Relaxed surfaces of ZnMnGeO4 (Pnma)

Miller indices refer to the conventional cell with roughly a = 10.7 Å, b = 6.2 Å, c = 5.0 Å. A slab's termination, or an adsorbate's site, needn't be the most stable one. Unless it was free, the lattice is the bulk crystal's, which may come from another functional.

A (100) slab (4 Ge, 4 Mn, 16 O and 4 Zn atoms), relaxed in r2SCAN+U:
28
Lattice="4.9716 0 0 0 6.1876 0 0 0 24.3995" pbc="T T F"
Mn 4.782 4.641 7.511
O 3.887 0.13 7.783
O 3.887 2.964 7.783
Ge 4.622 1.547 8.499
O 1.368 1.547 8.687
O 1.221 4.641 8.973
Zn 2.469 0.048 9.523
Zn 2.469 3.046 9.523
O 3.779 1.547 10.097
O 3.597 4.641 10.437
Ge 0.356 4.641 10.573
O 1.162 3.256 11.296
O 1.162 6.025 11.296
Mn 0.05 1.547 11.876
Mn 2.536 4.641 12.523
O 3.647 0.162 13.103
O 3.647 2.931 13.103
Ge 2.841 1.547 13.826
O 1.11 1.547 13.962
O 1.293 4.641 14.303
Zn 4.954 3.142 14.876
Zn 4.954 6.139 14.876
O 3.706 1.547 15.426
O 3.853 4.641 15.713
Ge 2.135 4.641 15.901
O 1.4 3.224 16.617
O 1.4 6.057 16.617
Mn 2.295 1.547 16.888

A (201) slab (12 Ge, 12 Mn, 48 O and 12 Zn atoms), relaxed in r2SCAN+U:
84
Lattice="6.1876 0 0 0 14.6036 0 0 0 25.957" pbc="T T F"
O 4.649 12.391 7.233
O 1.692 1.628 7.472
Zn 0.301 2.762 7.845
Mn 4.728 14.259 7.929
O 4.799 1.759 8.091
O 4.606 9.371 8.053
Ge 4.598 11.12 8.36
Ge 1.665 0.585 8.848
O 0.306 14.062 9.031
O 3.022 14.112 9.103
O 2.964 6.905 9.222
O 6.162 6.859 9.241
Zn 3.157 8.945 9.424
Zn 5.99 8.915 9.428
Mn 1.503 12.274 9.424
O 5.993 3.722 9.455
O 3.164 11.075 9.473
O 5.984 11.095 9.537
Ge 4.537 2.621 9.627
Mn 4.539 5.611 9.613
O 3.293 3.824 9.71
Ge 1.475 6.83 10.137
O 1.569 1.353 10.483
O 1.47 8.594 10.61
Mn 1.541 3.517 10.834
O 4.573 8.989 10.939
O 4.643 1.475 10.959
Zn 0.037 0.086 11.138
Zn 3.121 0.032 11.166
Mn 4.665 11.148 11.373
O 1.577 13.181 11.392
O 1.49 5.682 11.47
O 4.688 13.271 11.64
O 4.578 6.07 11.691
Ge 4.578 7.794 12.187
Ge 1.591 11.967 12.636
O 0.092 3.44 12.691
O 2.9 3.433 12.728
O 0.192 10.88 12.681
O 2.971 10.867 12.69
Mn 1.503 9 12.81
Zn 3.043 5.6 12.983
Zn 6.136 5.618 12.975
Mn 4.597 2.219 13.148
O 5.995 7.786 13.23
O 3.286 0.339 13.277
O 6.065 0.35 13.268
O 3.186 7.778 13.267
Ge 4.684 13.855 13.322
Ge 1.484 3.424 13.771
O 1.484 5.148 14.267
O 1.594 12.551 14.318
O 4.583 5.536 14.488
Mn 1.571 0.07 14.585
O 4.67 12.641 14.566
Zn 3.131 11.131 14.819
Zn 0.027 11.186 14.792
O 1.478 2.229 15.019
O 1.549 9.743 14.999
Mn 4.634 7.701 15.124
O 4.562 2.624 15.347
O 4.662 9.865 15.475
Ge 4.568 4.389 15.821
O 0.198 7.395 16.247
Mn 1.444 5.608 16.345
Ge 1.443 8.597 16.331
O 2.887 0.121 16.42
O 0.068 0.144 16.487
Zn 0.062 2.273 16.534
Zn 2.895 2.302 16.53
O 2.898 7.496 16.503
Mn 4.595 13.548 16.534
O 6.056 4.314 16.735
O 3.066 4.359 16.717
O 6.117 11.709 16.854
O 3.4 11.76 16.929
Ge 4.759 10.633 17.111
Ge 1.502 0.098 17.599
O 1.512 1.847 17.905
O 1.705 9.459 17.867
Mn 1.634 11.563 18.03
Zn 3.394 8.457 18.113
O 4.786 9.589 18.486
O 1.554 13.431 18.726

A (121) slab (16 Ge, 16 Mn, 64 O and 16 Zn atoms), relaxed in r2SCAN+U with the first 48 atoms held:
112
Lattice="11.7112 0 0 4.221 11.0136 0 0 0 24.5898" pbc="T T F"
Mn 3.45 3.823 10.422
O 4.587 7.228 10.53
Mn 5.468 9.316 10.478
Ge 9.552 5.235 10.611
O 10.257 6.881 10.564
O 7.382 7.991 10.611
O 13.404 7.927 10.872
Zn 4.221 0.626 11.019
Zn 10.077 0.626 11.019
Zn 6.331 6.133 11.019
Zn 12.187 6.133 11.019
Ge 11.077 10.655 10.965
Ge 1.586 1.611 11.074
O 10.97 4.34 11.167
O 5.281 4.276 11.428
Ge 3.111 7.031 11.428
O 8.076 5.038 11.509
O 2.406 5.386 11.475
Mn 7.195 2.95 11.56
Mn 9.213 8.443 11.616
O 6.151 1.078 11.769
O 11.821 1.37 11.961
O 3.004 2.148 11.981
O 9.026 2.084 12.242
O 11.127 9.557 12.348
O 5.438 9.493 12.608
O 8.333 10.27 12.629
O 14.002 10.562 12.82
Mn 10.94 3.197 12.973
Mn 12.958 8.69 13.029
O 6.036 6.254 13.115
O 12.078 6.602 13.081
Ge 5.331 4.609 13.162
O 3.161 7.364 13.162
O 9.183 7.3 13.422
Ge 6.856 10.029 13.516
Zn 0 0 13.57
Zn 5.856 0 13.57
Ge 9.076 0.985 13.625
Zn 2.11 5.507 13.57
Zn 7.966 5.507 13.57
O 6.749 3.713 13.718
O 12.771 3.649 13.979
O 9.897 4.759 14.026
Ge 10.601 6.405 13.978
Mn 2.974 2.324 14.111
O 3.855 4.412 14.06
Mn 4.992 7.817 14.167
O 6.023 3.495 7.22
O 0.875 0.885 7.576
O 13.905 10.822 7.569
O 6.492 0.624 7.724
O 14.529 7.49 7.938
O 8.845 7.97 7.997
Mn 10.099 9.729 8.047
Mn 7.53 4.361 8.201
O 11.63 8.475 8.187
Ge 5.811 2.156 8.279
Ge 13.85 5.969 8.33
Ge 11.136 0.38 8.374
O 5.893 8.596 8.37
Zn 8.365 1.027 8.473
Zn 2.445 1.3 8.497
Zn 4.713 6.996 8.488
Zn 10.545 6.984 8.535
O 3.495 5.01 8.685
O 12.234 5.531 8.704
Ge 7.348 7.744 8.839
O 9.464 4.876 8.878
O 6.619 6.081 8.883
Mn 13.405 9.128 8.853
O 4.225 1.905 9.08
O 10.324 1.803 9.196
Mn 11.372 3.534 9.168
O 7.198 2.574 9.424
O 1.535 2.813 9.774
O 15.423 10.309 9.801
O 9.643 10.105 10.093
O 12.577 10.838 10.126
O 2.316 0.195 10.279
O 1.905 0.432 14.311
O 7.576 0.802 14.464
O 10.51 1.535 14.497
O 4.73 1.331 14.789
O 6.907 8.827 14.816
O 12.955 9.066 15.166
Mn 8.781 8.107 15.422
O 9.83 9.837 15.394
O 4.216 9.735 15.51
Mn 6.749 2.513 15.736
O 13.534 5.56 15.706
O 10.689 6.763 15.712
Ge 12.806 3.896 15.751
O 7.919 6.11 15.885
O 4.947 6.63 15.905
Zn 3.729 4.646 16.102
Zn 9.609 4.656 16.055
Zn 5.996 10.34 16.093
Zn 11.788 10.614 16.117
Ge 4.796 0.246 16.215
O 2.549 3.045 16.22
Ge 6.303 5.671 16.26
Ge 14.341 9.484 16.311
O 8.523 3.166 16.404
Mn 12.622 7.279 16.389
Mn 10.054 1.911 16.543
O 11.308 3.67 16.593
O 5.624 4.15 16.651
O 9.44 0.002 16.865
O 6.248 0.819 17.021
O 7.566 10.756 17.014
O 14.129 8.145 17.37

A (101) slab (12 Ge, 12 Mn, 48 O and 12 Zn atoms), relaxed in r2SCAN+U:
84
Lattice="6.1876 0 0 0 11.7948 0 0 0 27.805" pbc="T T F"
O 1.674 0.469 7.645
O 2.773 5.771 7.6
Zn 0.337 1.723 7.689
O 6 5.731 7.689
Zn 3.318 7.572 7.753
O 4.798 0.809 8.125
Mn 4.432 4.776 8.463
Ge 1.249 6.14 8.514
O 1.599 7.898 8.636
O 4.649 8.554 8.628
Mn 4.747 10.642 8.682
O 5.983 3.013 8.995
O 3.25 3.145 9.143
Ge 1.655 11.697 9.279
Ge 4.525 2.01 9.416
O 0.277 10.69 9.774
O 3.022 10.717 9.775
O 1.424 5.477 10.179
O 4.54 5.973 10.222
Ge 4.654 7.756 10.209
Mn 1.528 3.258 10.354
Mn 1.559 8.987 10.453
O 1.587 1.078 10.634
O 4.638 1.285 11.008
O 6.05 8.013 11.228
O 3.27 8.071 11.258
Zn 0.046 0.018 11.636
Zn 2.993 5.933 11.599
Zn 6.147 5.851 11.62
Zn 3.121 11.778 11.676
O 0.139 3.768 12.136
O 2.903 3.787 12.132
O 1.586 10.486 12.26
O 4.685 10.67 12.578
Mn 4.611 2.713 12.822
O 4.62 6.277 13.032
Mn 4.665 8.548 13.014
O 1.519 5.912 13.085
Ge 1.525 4.123 13.186
O 6.059 0.997 13.53
O 3.297 0.992 13.561
Ge 1.593 9.725 13.82
Ge 4.687 11.771 13.986
O 0.203 8.709 14.245
O 2.965 8.704 14.276
Ge 4.619 5.578 14.619
O 4.613 3.789 14.721
Mn 1.571 1.153 14.792
O 1.526 3.425 14.774
Mn 1.517 6.988 14.983
O 1.591 10.826 15.227
O 4.68 11.01 15.546
O 3.232 5.933 15.67
O 5.997 5.914 15.674
Zn 0.027 9.718 16.129
Zn 3.053 3.85 16.185
Zn 6.086 3.768 16.207
Zn 3.139 9.683 16.169
O 0.176 1.63 16.547
O 2.956 1.688 16.578
O 1.544 8.417 16.797
O 4.68 8.623 17.171
Mn 4.653 0.714 17.353
Mn 4.622 6.443 17.451
Ge 1.56 1.945 17.596
O 1.446 3.728 17.583
O 4.518 4.224 17.626
O 3.37 10.806 18.032
O 6.116 10.78 18.031
Ge 1.431 7.691 18.389
Ge 4.749 9.798 18.526
O 0.156 6.556 18.663
O 2.888 6.688 18.81
Mn 1.653 10.854 19.124
O 1.554 1.147 19.177
O 4.693 1.803 19.169
Ge 4.342 3.561 19.291
Mn 1.338 4.925 19.342
O 1.704 8.892 19.68
Zn 0.224 2.13 20.052
O 2.905 3.968 20.116
Zn 3.431 7.977 20.116
O 5.866 3.931 20.206
O 4.769 9.23 20.16
